Relaxed structures: VMoP2

In VMoP2, every Mo atom was replaced by Ta or W. Each began in the structure of VMoP2, and the atoms and the lattice relaxed within its symmetry.

VMoP2 (Imm2), relaxed in r2SCAN (our DFT code):
{"group": "Imm2", "cell": {"a": 3.18, "b": 3.196, "c": 10.873}, "sites": [["Mo", "2b", 0, 0.5, 0.7512], ["P", "2a", 0, 0, 0.4233], ["P", "2b", 0, 0.5, 0.1642], ["V", "2a", 0, 0, 0.999]]}

VMoP2 (Imm2), relaxed in PBEsol (our DFT code):
{"group": "Imm2", "cell": {"a": 3.164, "b": 3.18, "c": 10.747}, "sites": [["Mo", "2b", 0, 0.5, 0.751], ["P", "2a", 0, 0, 0.4239], ["P", "2b", 0, 0.5, 0.1639], ["V", "2a", 0, 0, 0.9989]]}

VMoP2 (Imm2), relaxed in r2SCAN+D3(BJ)-ATM (our DFT code):
{"group": "Imm2", "cell": {"a": 3.171, "b": 3.187, "c": 10.823}, "sites": [["Mo", "2b", 0, 0.5, 0.7512], ["P", "2a", 0, 0, 0.4235], ["P", "2b", 0, 0.5, 0.1641], ["V", "2a", 0, 0, 0.9989]]}

VMoP2 (Imm2), relaxed in TM (VASP):
{"group": "Imm2", "cell": {"a": 3.178, "b": 3.192, "c": 10.743}, "sites": [["Mo", "2b", 0, 0.5, 0.7512], ["P", "2a", 0, 0, 0.4242], ["P", "2b", 0, 0.5, 0.1643], ["V", "2a", 0, 0, 0.998]]}

VMoP2 (Imm2), relaxed in optB88-vdW (CP2K):
{"group": "Imm2", "cell": {"a": 3.205, "b": 3.215, "c": 10.973}, "sites": [["Mo", "2b", 0, 0.5, 0.7514], ["P", "2a", 0, 0, 0.4232], ["P", "2b", 0, 0.5, 0.164], ["V", "2a", 0, 0, 0.999]]}

VTaP2 (Imm2), relaxed in r2SCAN (our DFT code):
{"group": "Imm2", "cell": {"a": 3.217, "b": 3.279, "c": 11.016}, "sites": [["P", "2a", 0, 0, 0.5755], ["P", "2b", 0, 0.5, 0.339], ["Ta", "2b", 0, 0.5, 0.7476], ["V", "2a", 0, 0, 0.0001]]}

VTaP2 (Imm2), relaxed in r2SCAN+D3(BJ)-ATM (our DFT code):
{"group": "Imm2", "cell": {"a": 3.208, "b": 3.27, "c": 10.969}, "sites": [["P", "2a", 0, 0, 0.5753], ["P", "2b", 0, 0.5, 0.3391], ["Ta", "2b", 0, 0.5, 0.7477], ["V", "2a", 0, 0, 0.0002]]}

VTaP2 (Imm2), relaxed in optB88-vdW (CP2K):
{"group": "Imm2", "cell": {"a": 3.234, "b": 3.3, "c": 11.107}, "sites": [["P", "2a", 0, 0, 0.5759], ["P", "2b", 0, 0.5, 0.3387], ["Ta", "2b", 0, 0.5, 0.7475], ["V", "2a", 0, 0, 0.0003]]}

VWP2 (Imm2), relaxed in PBEsol (our DFT code):
{"group": "Imm2", "cell": {"a": 3.17, "b": 3.181, "c": 10.761}, "sites": [["P", "2a", 0, 0, 0.5756], ["P", "2b", 0, 0.5, 0.337], ["V", "2a", 0, 0, 0.002], ["W", "2b", 0, 0.5, 0.7477]]}

VWP2 (Imm2), relaxed in r2SCAN+D3(BJ)-ATM (our DFT code):
{"group": "Imm2", "cell": {"a": 3.176, "b": 3.186, "c": 10.824}, "sites": [["P", "2a", 0, 0, 0.5762], ["P", "2b", 0, 0.5, 0.3366], ["V", "2a", 0, 0, 0.002], ["W", "2b", 0, 0.5, 0.7475]]}

VWP2 (Imm2), relaxed in TM (VASP):
{"group": "Imm2", "cell": {"a": 3.181, "b": 3.192, "c": 10.752}, "sites": [["P", "2a", 0, 0, 0.5755], ["P", "2b", 0, 0.5, 0.3366], ["V", "2a", 0, 0, 0.0026], ["W", "2b", 0, 0.5, 0.7476]]}

VWP2 (Imm2), relaxed in optB88-vdW (CP2K):
{"group": "Imm2", "cell": {"a": 3.202, "b": 3.218, "c": 10.977}, "sites": [["P", "2a", 0, 0, 0.5767], ["P", "2b", 0, 0.5, 0.3365], ["V", "2a", 0, 0, 0.002], ["W", "2b", 0, 0.5, 0.7471]]}

VTaP2 (Imm2), held on the lattice of VMoP2, relaxed in r2SCAN (our DFT code):
{"group": "Imm2", "cell": {"a": 3.18, "b": 3.196, "c": 10.873}, "sites": [["P", "2a", 0, 0, 0.4257], ["P", "2b", 0, 0.5, 0.1599], ["Ta", "2b", 0, 0.5, 0.7519], ["V", "2a", 0, 0, 0.0002]]}

VTaP2 (Imm2), held on the lattice of VMoP2, relaxed in PBEsol (our DFT code):
{"group": "Imm2", "cell": {"a": 3.164, "b": 3.18, "c": 10.747}, "sites": [["P", "2a", 0, 0, 0.4265], ["P", "2b", 0, 0.5, 0.1596], ["Ta", "2b", 0, 0.5, 0.7516], ["V", "2a", 0, 0, 0]]}

VTaP2 (Imm2), held on the lattice of VMoP2, relaxed in r2SCAN+D3(BJ)-ATM (our DFT code):
{"group": "Imm2", "cell": {"a": 3.172, "b": 3.187, "c": 10.823}, "sites": [["P", "2a", 0, 0, 0.4259], ["P", "2b", 0, 0.5, 0.1598], ["Ta", "2b", 0, 0.5, 0.7519], ["V", "2a", 0, 0, 0.0001]]}

VTaP2 (Imm2), held on the lattice of VMoP2, relaxed in optB88-vdW (CP2K):
{"group": "Imm2", "cell": {"a": 3.205, "b": 3.215, "c": 10.973}, "sites": [["P", "2a", 0, 0, 0.4251], ["P", "2b", 0, 0.5, 0.1603], ["Ta", "2b", 0, 0.5, 0.7521], ["V", "2a", 0, 0, 0.0001]]}
